Relaxed surfaces of Ir5Pt2 (R-3m)

Miller indices refer to the conventional cell with roughly a = 2.7 Å, c = 47.2 Å. A slab's termination, or an adsorbate's site, needn't be the most stable one. Unless it was free, the lattice is the bulk crystal's, which may come from another functional.

A (0001) slab (Ir5Pt2), relaxed in r2SCAN:
7
Lattice="2.7336 0 0 -1.3668 2.3673 0 0 0 27.6586" pbc="T T F"
Pt 0 0 7.164
Ir 0 1.578 9.454
Ir 1.367 0.789 11.609
Ir 0 0 13.829
Ir 0 1.578 16.05
Ir 1.367 0.789 18.205
Pt 0 0 20.495
